Relaxed structures from a DFT study of Ti substituting for Al at the Σ3 (112)[1-10] symmetric tilt grain boundary in L12 Al3Sc

They can include metastable forms and reference structures, such as a clean host or a free molecule. Learned potentials proposed many of the starting structures, and made any amorphous part.

A periodic cell (Al179Sc60Ti), relaxed in r2SCAN with the first 40 atoms held:
240
Lattice="11.5587 7.0782 0 -11.5587 7.0782 0 0 0 25.6101" pbc="T T T"
Sc 0 2.244 0.125
Sc 0 9.322 0.125
Al -7.167 4.613 0.354
Al -4.392 4.613 0.354
Al 4.392 4.613 0.354
Al 7.167 4.613 0.354
Al -1.486 4.699 0.416
Al 1.485 4.699 0.416
Al -1.486 11.777 0.416
Al 1.485 11.777 0.416
Sc -2.957 2.21 0.86
Sc 2.957 2.21 0.86
Al -5.78 9.195 0.866
Al 5.779 9.195 0.866
Sc -2.957 9.288 0.86
Sc 2.957 9.288 0.86
Al -10.169 7.025 1.826
Al -1.39 7.025 1.826
Al 1.39 7.025 1.826
Al 10.169 7.025 1.826
Al -7.186 6.944 1.862
Al -4.374 6.944 1.862
Al 4.373 6.943 1.862
Al 7.185 6.943 1.862
Al -5.78 4.835 23.697
Sc -2.883 4.805 23.654
Sc 2.883 4.805 23.654
Al 5.779 4.835 23.697
Sc -2.883 11.883 23.654
Sc 2.883 11.883 23.654
Al 0 4.733 23.753
Al 0 11.811 23.753
Al -9.997 7.127 24.718
Al -1.562 7.127 24.718
Al 1.562 7.127 24.718
Al 9.997 7.127 24.718
Al -7.208 7.172 24.718
Al -4.351 7.172 24.718
Al 4.351 7.172 24.718
Al 7.208 7.172 24.718
Al -2.898 4.565 2.746
Al 2.902 4.567 2.745
Al -2.899 11.643 2.746
Al 2.902 11.644 2.744
Sc -5.777 4.558 2.777
Sc 0.001 4.611 2.778
Sc 5.78 4.558 2.777
Sc 0.001 11.689 2.777
Al -1.421 2.215 3.412
Al 1.425 2.216 3.413
Al -1.422 9.292 3.411
Al 1.424 9.294 3.411
Al -7.222 9.274 3.473
Al -4.334 9.274 3.474
Al 4.337 9.273 3.47
Al 7.226 9.274 3.473
Sc -8.673 6.958 4.359
Al -5.777 6.954 4.355
Sc -2.882 6.958 4.356
Al 0.002 6.974 4.351
Sc 2.886 6.957 4.357
Al 5.78 6.953 4.355
Sc 8.677 6.958 4.356
Al 0.002 14.054 4.351
Al -7.222 4.601 5.226
Al -4.328 4.599 5.227
Al -1.44 4.611 5.224
Al 1.448 4.611 5.224
Al 4.335 4.601 5.23
Al 7.227 4.601 5.228
Al -1.443 11.689 5.222
Al 1.447 11.69 5.22
Al -2.878 2.241 5.987
Sc 0.004 2.246 5.981
Al 2.885 2.245 5.99
Sc -5.777 9.303 6.003
Al -2.878 9.319 5.987
Sc 0.003 9.324 5.975
Al 2.884 9.323 5.984
Sc 5.78 9.303 5.996
Al -7.227 6.94 6.859
Al -4.323 6.938 6.857
Al 4.329 6.939 6.86
Al 7.233 6.939 6.859
Al -10.117 6.953 6.869
Al -1.435 6.953 6.869
Al 1.443 6.952 6.87
Al 10.124 6.951 6.866
Al -5.775 4.575 7.75
Al 0.003 11.682 7.747
Sc -2.885 4.592 7.767
Al 0.005 4.604 7.751
Sc 2.898 4.594 7.771
Al 5.782 4.577 7.752
Sc -2.892 11.67 7.766
Sc 2.896 11.673 7.757
Al -1.431 2.225 8.476
Al 1.436 2.232 8.489
Al -7.223 9.285 8.481
Al -4.323 9.28 8.471
Al -1.424 9.306 8.474
Al 1.437 9.307 8.473
Al 4.33 9.283 8.465
Al 7.228 9.282 8.466
Sc -5.771 6.931 9.331
Sc 5.781 6.934 9.336
Al -8.651 6.942 9.377
Al -2.896 6.935 9.385
Al 2.905 6.939 9.388
Al 8.659 6.935 9.383
Sc 0.004 6.965 9.407
Sc 0.001 14.042 9.397
Al -1.487 4.674 10.388
Al 1.507 4.682 10.397
Al -1.488 11.761 10.375
Al 1.496 11.763 10.37
Al -7.195 4.649 10.476
Al -4.351 4.65 10.476
Al 4.368 4.648 10.511
Al 7.207 4.641 10.493
Sc -2.895 2.253 10.837
Sc -2.868 9.334 10.838
Sc 2.884 9.347 10.843
Sc 2.891 2.253 10.858
Al -5.769 9.293 10.906
Al 5.775 9.31 10.885
Al 0.007 9.411 10.942
Al -0.006 2.324 10.955
Al -9.986 7.005 11.901
Al -7.2 6.966 11.906
Al -4.343 6.972 11.91
Al -1.551 7.013 11.919
Al 1.557 7.029 11.915
Al 4.355 6.998 11.906
Al 7.208 6.975 11.916
Al 10.005 7.023 11.907
Sc 0.009 11.914 12.937
Sc 0.012 4.819 12.958
Al -4.363 9.529 13.147
Al 1.43 2.343 13.215
Al -1.508 2.372 13.209
Al -7.122 9.54 13.174
Al -1.47 9.451 13.216
Al 1.485 9.45 13.22
Al 4.394 9.539 13.156
Al 7.161 9.549 13.153
Sc 2.974 4.91 13.584
Al 5.798 4.985 13.646
Sc -2.952 4.866 13.671
Al -5.782 4.979 13.671
Sc -2.948 11.942 13.666
Sc 2.956 11.928 13.654
Al -1.383 7.133 14.639
Al 1.388 7.133 14.641
Al 10.188 7.12 14.622
Al -10.129 7.167 14.657
Al -7.207 7.247 14.683
Al -4.374 7.208 14.661
Al 4.389 7.209 14.671
Al 7.196 7.223 14.668
Ti 2.891 2.47 15.439
Al 2.899 9.586 15.549
Al -2.923 2.515 15.551
Sc -0.07 2.462 15.584
Sc 0.003 9.538 15.588
Sc -5.715 9.601 15.579
Al -2.878 9.59 15.552
Sc 5.775 9.597 15.582
Al 1.463 4.813 16.195
Al 4.293 4.83 16.248
Al -1.425 4.869 16.23
Al -1.423 11.933 16.218
Al 1.414 11.939 16.197
Al -7.22 4.879 16.266
Al -4.335 4.879 16.278
Al 7.225 4.894 16.278
Al 0.006 7.163 17.149
Al 0.003 0.1 17.154
Sc -8.679 7.159 17.191
Al -5.786 7.202 17.154
Sc -2.887 7.199 17.163
Sc 2.887 7.203 17.169
Al 5.776 7.187 17.151
Sc 8.679 7.2 17.161
Al -1.445 2.466 18.042
Al 1.476 2.473 17.97
Al -1.441 9.539 18.03
Al 1.443 9.537 18.033
Al -7.268 9.561 17.971
Al -4.334 9.551 18.045
Al 4.334 9.55 18.036
Al 7.22 9.552 18.035
Al -2.886 4.833 18.796
Sc -0.001 4.828 18.786
Al 2.881 4.83 18.784
Sc 5.779 4.847 18.801
Sc -5.782 4.851 18.803
Al -2.879 11.909 18.794
Sc 0.003 11.906 18.78
Al 2.881 11.898 18.801
Al -10.127 7.207 19.677
Al -7.225 7.222 19.667
Al -4.323 7.206 19.67
Al -1.437 7.195 19.675
Al 1.438 7.195 19.677
Al 4.33 7.209 19.665
Al 7.229 7.209 19.664
Al 10.114 7.194 19.68
Al 0.002 2.465 20.545
Al -5.786 9.569 20.544
Sc -2.894 2.474 20.573
Sc 2.893 2.478 20.575
Al 0 9.54 20.557
Sc -2.895 9.552 20.573
Sc 2.893 9.552 20.572
Al 5.779 9.569 20.558
Al -1.434 4.84 21.285
Al 1.43 4.841 21.285
Al -7.228 4.865 21.278
Al -4.33 4.864 21.276
Al 4.332 4.864 21.277
Al 7.229 4.865 21.275
Al -1.431 11.917 21.284
Al 1.43 11.919 21.284
Sc -5.779 7.213 22.141
Sc 5.782 7.211 22.144
Sc 0 0.102 22.21
Al -8.656 7.207 22.194
Al -2.904 7.204 22.19
Sc -0.001 7.178 22.215
Al 2.904 7.206 22.192
Al 8.657 7.204 22.188
Al -1.493 2.385 23.178
Al 1.494 2.385 23.183
Al -1.495 9.462 23.179
Al 1.493 9.463 23.18
Al -7.2 9.497 23.295
Al -4.36 9.496 23.289
Al 4.359 9.495 23.289
Al 7.2 9.495 23.287

A periodic cell (Al179Sc60Ti), relaxed in r2SCAN with the first 40 atoms held:
240
Lattice="11.5587 7.0782 0 -11.5587 7.0782 0 0 0 25.6101" pbc="T T T"
Sc 0 2.244 0.125
Sc 0 9.322 0.125
Al -7.167 4.613 0.354
Al -4.392 4.613 0.354
Al 4.392 4.613 0.354
Al 7.167 4.613 0.354
Al -1.486 4.699 0.416
Al 1.485 4.699 0.416
Al -1.486 11.777 0.416
Al 1.485 11.777 0.416
Sc -2.957 2.21 0.86
Sc 2.957 2.21 0.86
Al -5.78 9.195 0.866
Al 5.779 9.195 0.866
Sc -2.957 9.288 0.86
Sc 2.957 9.288 0.86
Al -10.169 7.025 1.826
Al -1.39 7.025 1.826
Al 1.39 7.025 1.826
Al 10.169 7.025 1.826
Al -7.186 6.944 1.862
Al -4.374 6.944 1.862
Al 4.373 6.943 1.862
Al 7.185 6.943 1.862
Al -5.78 4.835 23.697
Sc -2.883 4.805 23.654
Sc 2.883 4.805 23.654
Al 5.779 4.835 23.697
Sc -2.883 11.883 23.654
Sc 2.883 11.883 23.654
Al 0 4.733 23.753
Al 0 11.811 23.753
Al -9.997 7.127 24.718
Al -1.562 7.127 24.718
Al 1.562 7.127 24.718
Al 9.997 7.127 24.718
Al -7.208 7.172 24.718
Al -4.351 7.172 24.718
Al 4.351 7.172 24.718
Al 7.208 7.172 24.718
Al -2.9 4.572 2.746
Al 2.902 4.568 2.746
Al -2.901 11.648 2.748
Al 2.901 11.646 2.744
Sc -5.779 4.559 2.776
Sc -0.001 4.613 2.776
Sc 5.78 4.561 2.785
Sc 0.001 11.691 2.78
Al -1.425 2.216 3.411
Al 1.423 2.219 3.411
Al -1.423 9.296 3.411
Al 1.425 9.295 3.41
Al -7.224 9.276 3.471
Al -4.336 9.278 3.474
Al 4.338 9.274 3.471
Al 7.224 9.277 3.47
Al 0.002 6.978 4.35
Sc -8.677 6.96 4.355
Al -5.781 6.958 4.354
Sc -2.884 6.967 4.363
Sc 2.887 6.958 4.36
Al 5.783 6.96 4.355
Sc 8.676 6.963 4.361
Al -0.001 14.055 4.352
Al -7.222 4.606 5.226
Al -4.333 4.61 5.227
Al -1.443 4.618 5.222
Al 1.442 4.614 5.219
Al 4.336 4.601 5.234
Al 7.224 4.608 5.244
Al -1.444 11.695 5.229
Al 1.448 11.693 5.221
Sc -0.004 2.248 5.978
Al 2.881 2.247 5.984
Al -2.881 2.251 5.984
Sc -5.779 9.312 6.007
Al -2.883 9.329 6.001
Sc 0.006 9.328 5.973
Al 2.886 9.327 5.987
Sc 5.785 9.308 5.998
Al -7.231 6.945 6.855
Al 4.339 6.937 6.863
Al 7.237 6.95 6.866
Al -10.118 6.957 6.868
Al -4.328 6.955 6.862
Al -1.43 6.96 6.867
Al 1.443 6.958 6.866
Al 10.115 6.961 6.884
Al 0.001 4.613 7.747
Sc 2.886 4.597 7.75
Al -5.777 4.581 7.75
Sc -2.891 4.608 7.762
Sc -2.886 11.681 7.769
Al 0.005 11.688 7.756
Sc 2.898 11.677 7.762
Al 5.796 4.567 7.853
Al -1.429 2.237 8.477
Al 1.433 2.233 8.472
Al -7.242 9.281 8.463
Al -4.348 9.335 8.515
Al -1.418 9.313 8.471
Al 1.444 9.314 8.477
Al 4.335 9.292 8.462
Al 7.249 9.29 8.471
Sc -5.781 6.932 9.328
Sc 5.782 6.967 9.346
Al -8.654 6.943 9.378
Al 2.903 6.939 9.37
Al 8.641 6.918 9.428
Al -2.902 6.958 9.374
Sc 0.01 6.978 9.406
Sc 0.014 14.061 9.409
Al 4.378 4.624 10.413
Al -1.484 4.705 10.369
Al 1.517 4.695 10.377
Al -1.498 11.754 10.353
Al 1.506 11.76 10.374
Al -7.192 4.656 10.474
Al -4.348 4.671 10.487
Ti 7.187 4.671 10.714
Sc 2.867 2.254 10.848
Sc -2.865 9.331 10.849
Sc 2.909 9.324 10.847
Sc -2.864 2.299 10.852
Al 0.005 2.355 10.943
Al -5.794 9.314 10.866
Al 0.022 9.423 10.947
Al 5.795 9.35 10.888
Al 4.378 6.939 11.899
Al -9.987 7.021 11.917
Al -7.203 6.984 11.917
Al -4.341 6.99 11.913
Al -1.545 7.02 11.911
Al 1.571 7.019 11.916
Al 10.007 7.019 11.895
Al 7.245 7.065 11.945
Sc 0.01 4.827 12.927
Sc 0.011 11.902 12.919
Al -4.4 9.617 13.113
Al -1.475 2.379 13.224
Al 1.483 2.367 13.225
Al -1.463 9.448 13.224
Al 1.507 9.448 13.219
Al -7.181 9.527 13.168
Al 4.404 9.549 13.162
Al 7.172 9.544 13.168
Al 5.808 4.962 13.538
Sc -2.959 4.872 13.656
Sc 2.958 4.856 13.674
Al -5.782 4.981 13.663
Sc 2.957 11.947 13.677
Sc -2.942 11.962 13.685
Al -10.171 7.127 14.638
Al -1.375 7.129 14.623
Al 1.397 7.128 14.629
Al 10.174 7.137 14.628
Al -4.372 7.234 14.646
Al 4.395 7.205 14.644
Al -7.186 7.214 14.679
Al 7.198 7.225 14.696
Al -2.902 9.597 15.532
Al 2.905 9.589 15.549
Al -2.902 2.511 15.554
Sc -0.001 2.46 15.588
Al 2.899 2.503 15.555
Sc 0.009 9.545 15.582
Sc -5.781 9.603 15.573
Sc 5.778 9.606 15.587
Al -1.421 4.861 16.209
Al 1.42 4.86 16.214
Al -1.423 11.94 16.223
Al 1.425 11.937 16.223
Al -7.223 4.884 16.283
Al -4.338 4.89 16.269
Al 4.333 4.871 16.28
Al 7.225 4.884 16.268
Sc -2.887 7.202 17.143
Al 0.001 0.097 17.163
Sc -8.678 7.191 17.172
Al -5.782 7.204 17.16
Al 0.003 7.177 17.153
Sc 2.891 7.191 17.152
Al 5.786 7.201 17.159
Sc 8.68 7.198 17.174
Al -1.446 2.462 18.03
Al 1.445 2.461 18.031
Al -7.227 9.548 18.033
Al -1.445 9.539 18.023
Al 1.446 9.535 18.027
Al 4.334 9.547 18.032
Al -4.335 9.55 18.03
Al 7.226 9.553 18.037
Sc -5.78 4.847 18.805
Al -2.883 4.832 18.788
Sc -0.002 4.824 18.78
Al 2.882 4.827 18.787
Sc 5.781 4.844 18.801
Al -2.881 11.905 18.795
Sc 0.001 11.901 18.785
Al 2.881 11.907 18.797
Al -10.12 7.193 19.679
Al -7.23 7.208 19.667
Al -4.328 7.21 19.661
Al -1.44 7.195 19.669
Al 1.441 7.19 19.671
Al 4.327 7.205 19.663
Al 7.233 7.207 19.666
Al 10.12 7.194 19.679
Sc -2.893 2.474 20.572
Al -0.001 2.465 20.558
Sc 2.892 2.473 20.572
Al -0.001 9.539 20.551
Sc 2.893 9.549 20.568
Al -5.779 9.569 20.554
Sc -2.893 9.55 20.569
Al 5.78 9.57 20.556
Al -1.433 4.839 21.282
Al 1.431 4.838 21.283
Al -7.229 4.862 21.278
Al -4.329 4.864 21.275
Al 4.33 4.861 21.276
Al 7.231 4.861 21.275
Al -1.433 11.914 21.284
Al 1.431 11.915 21.285
Sc -5.778 7.211 22.142
Sc 5.78 7.21 22.139
Sc 0 0.1 22.213
Al -8.655 7.205 22.192
Al -2.902 7.205 22.188
Sc 0 7.177 22.209
Al 2.904 7.204 22.189
Al 8.655 7.205 22.191
Al -1.494 2.385 23.18
Al 1.494 2.384 23.182
Al -1.494 9.463 23.178
Al 1.494 9.461 23.179
Al -7.201 9.496 23.292
Al -4.359 9.497 23.287
Al 4.359 9.495 23.29
Al 7.198 9.496 23.288

A periodic cell (Al179Sc60Ti), relaxed in r2SCAN with the first 40 atoms held:
240
Lattice="11.5587 7.0782 0 -11.5587 7.0782 0 0 0 25.6101" pbc="T T T"
Sc 0 2.244 0.125
Sc 0 9.322 0.125
Al -7.167 4.613 0.354
Al -4.392 4.613 0.354
Al 4.392 4.613 0.354
Al 7.167 4.613 0.354
Al -1.486 4.699 0.416
Al 1.485 4.699 0.416
Al -1.486 11.777 0.416
Al 1.485 11.777 0.416
Sc -2.957 2.21 0.86
Sc 2.957 2.21 0.86
Al -5.78 9.195 0.866
Al 5.779 9.195 0.866
Sc -2.957 9.288 0.86
Sc 2.957 9.288 0.86
Al -10.169 7.025 1.826
Al -1.39 7.025 1.826
Al 1.39 7.025 1.826
Al 10.169 7.025 1.826
Al -7.186 6.944 1.862
Al -4.374 6.944 1.862
Al 4.373 6.943 1.862
Al 7.185 6.943 1.862
Al -5.78 4.835 23.697
Sc -2.883 4.805 23.654
Sc 2.883 4.805 23.654
Al 5.779 4.835 23.697
Sc -2.883 11.883 23.654
Sc 2.883 11.883 23.654
Al 0 4.733 23.753
Al 0 11.811 23.753
Al -9.997 7.127 24.718
Al -1.562 7.127 24.718
Al 1.562 7.127 24.718
Al 9.997 7.127 24.718
Al -7.208 7.172 24.718
Al -4.351 7.172 24.718
Al 4.351 7.172 24.718
Al 7.208 7.172 24.718
Al -2.896 4.566 2.745
Al 2.904 4.567 2.744
Al -2.898 11.645 2.744
Al 2.904 11.645 2.742
Sc -5.775 4.557 2.775
Sc 0.004 4.611 2.779
Sc 5.782 4.559 2.776
Sc 0.003 11.691 2.777
Al -1.419 2.215 3.412
Al 1.426 2.216 3.413
Al -1.42 9.292 3.409
Al 1.426 9.294 3.41
Al -7.22 9.274 3.47
Al -4.332 9.274 3.469
Al 4.339 9.273 3.47
Al 7.228 9.274 3.472
Sc -8.671 6.958 4.356
Al -5.775 6.953 4.351
Sc -2.877 6.957 4.357
Al 0.006 6.973 4.352
Sc 2.888 6.957 4.356
Al 5.784 6.955 4.353
Sc 8.68 6.96 4.356
Al 0.005 14.056 4.352
Al -7.219 4.598 5.221
Al -4.323 4.597 5.224
Al -1.437 4.61 5.225
Al 1.452 4.61 5.225
Al 4.339 4.601 5.227
Al 7.233 4.603 5.224
Al -1.436 11.694 5.222
Al 1.45 11.688 5.214
Al -2.873 2.241 5.992
Sc 0.007 2.247 5.984
Al 2.89 2.244 5.992
Sc -5.771 9.305 5.992
Al -2.872 9.321 5.982
Sc 0.006 9.323 5.975
Al 2.887 9.318 5.984
Sc 5.786 9.302 5.999
Al -7.223 6.941 6.847
Al -4.316 6.939 6.852
Al 4.334 6.937 6.859
Al 7.239 6.942 6.858
Al -10.117 6.955 6.868
Al -1.431 6.951 6.871
Al 1.447 6.95 6.871
Al 10.127 6.959 6.871
Al -5.776 4.572 7.737
Al 5.793 4.574 7.747
Al 0.007 11.686 7.745
Sc 2.891 11.669 7.734
Sc -2.888 4.592 7.775
Al 0.01 4.6 7.753
Sc 2.905 4.591 7.769
Sc -2.879 11.677 7.753
Al -1.415 2.229 8.489
Al 1.446 2.228 8.497
Al -7.218 9.281 8.463
Al -4.313 9.29 8.465
Al -1.425 9.306 8.475
Al 1.439 9.306 8.479
Al 4.334 9.282 8.471
Al 7.235 9.277 8.475
Sc -5.756 6.932 9.306
Sc 5.783 6.924 9.336
Al -8.634 6.923 9.373
Al -2.886 6.939 9.388
Al 2.907 6.935 9.388
Al 8.666 6.939 9.381
Sc 0.011 6.963 9.407
Sc 0.022 14.045 9.422
Al -7.185 4.602 10.347
Al -1.475 11.758 10.35
Al -1.475 4.673 10.38
Al 1.509 4.663 10.383
Al 1.519 11.758 10.375
Al 4.368 4.633 10.488
Al 7.221 4.645 10.451
Al -4.354 4.654 10.522
Sc 2.92 2.225 10.87
Sc -2.876 2.256 10.851
Al -5.741 9.301 10.857
Sc -2.871 9.337 10.854
Sc 2.891 9.331 10.856
Al 5.786 9.291 10.896
Al 0.008 9.41 10.944
Al 0.028 2.322 10.98
Al -7.116 6.897 11.81
Al -4.348 6.984 11.93
Al -1.544 7.008 11.919
Al 1.557 7.009 11.921
Al 4.352 6.97 11.918
Al 7.208 6.961 11.915
Al 9.986 7.01 11.917
Al -9.92 6.986 11.969
Sc 0.009 4.797 12.94
Sc -0.02 11.884 12.905
Al -7.103 9.709 13.114
Al -1.495 2.36 13.226
Al -1.476 9.438 13.223
Al 1.47 9.428 13.221
Al -4.39 9.493 13.167
Al 4.402 9.523 13.165
Al 7.156 9.566 13.154
Al 1.551 2.333 13.26
Sc 2.913 11.904 13.625
Sc -2.949 4.86 13.68
Sc 2.938 4.914 13.689
Al -5.815 5.018 13.711
Al 5.77 5.009 13.708
Sc -2.972 11.922 13.672
Ti -7.375 7.331 14.434
Al -1.401 7.133 14.64
Al 1.373 7.134 14.647
Al 10.173 7.115 14.628
Al -10.208 7.093 14.666
Al -4.472 7.2 14.69
Al 4.369 7.23 14.682
Al 7.189 7.224 14.671
Al -2.907 2.515 15.56
Sc -0.02 2.475 15.592
Al 2.914 2.535 15.593
Sc -0.002 9.546 15.589
Sc -5.779 9.648 15.586
Al -2.906 9.58 15.551
Al 2.901 9.604 15.558
Sc 5.779 9.598 15.594
Al -1.432 4.862 16.234
Al 1.416 4.869 16.24
Al -7.216 4.96 16.196
Al -1.434 11.935 16.223
Al 1.428 11.936 16.235
Al -4.339 4.878 16.285
Al 4.316 4.899 16.298
Al 7.223 4.893 16.291
Al -5.83 7.204 17.077
Al -0.012 0.102 17.164
Sc -8.693 7.215 17.179
Sc -2.9 7.195 17.164
Al -0.01 7.185 17.171
Sc 2.878 7.209 17.174
Al 5.78 7.204 17.17
Sc 8.675 7.197 17.165
Al -1.454 2.467 18.035
Al 1.438 2.475 18.033
Al -4.344 9.548 18.038
Al -1.452 9.538 18.031
Al 1.432 9.538 18.039
Al -7.229 9.561 18.049
Al 4.328 9.559 18.037
Al 7.221 9.554 18.042
Al -2.89 4.832 18.799
Sc -0.006 4.83 18.794
Al 2.876 4.842 18.807
Sc -5.789 4.853 18.799
Sc 5.775 4.85 18.814
Al -2.888 11.909 18.797
Sc -0.006 11.903 18.785
Al 2.88 11.909 18.781
Al -10.123 7.198 19.68
Al -7.232 7.214 19.659
Al -4.339 7.211 19.658
Al -1.447 7.198 19.678
Al 1.434 7.199 19.683
Al 4.325 7.215 19.671
Al 7.231 7.212 19.672
Al 10.112 7.196 19.681
Sc -2.895 2.476 20.578
Al -0.005 2.467 20.561
Sc 2.889 2.479 20.579
Al -0.006 9.544 20.557
Al -5.783 9.577 20.567
Sc -2.9 9.552 20.572
Sc 2.89 9.557 20.57
Al 5.778 9.576 20.561
Al -1.438 4.843 21.287
Al 1.427 4.843 21.289
Al -7.231 4.867 21.275
Al -4.335 4.865 21.276
Al 4.328 4.868 21.283
Al 7.228 4.866 21.279
Al -1.436 11.916 21.287
Al 1.429 11.919 21.283
Sc -5.782 7.212 22.137
Sc 5.78 7.212 22.145
Sc -0.002 0.101 22.213
Al -8.657 7.207 22.192
Al -2.908 7.206 22.19
Sc -0.004 7.18 22.216
Al 2.901 7.208 22.192
Al 8.655 7.205 22.192
Al -1.495 2.384 23.182
Al 1.492 2.384 23.185
Al -1.499 9.463 23.181
Al 1.492 9.463 23.181
Al -7.2 9.496 23.29
Al -4.363 9.496 23.294
Al 4.356 9.496 23.291
Al 7.198 9.497 23.293
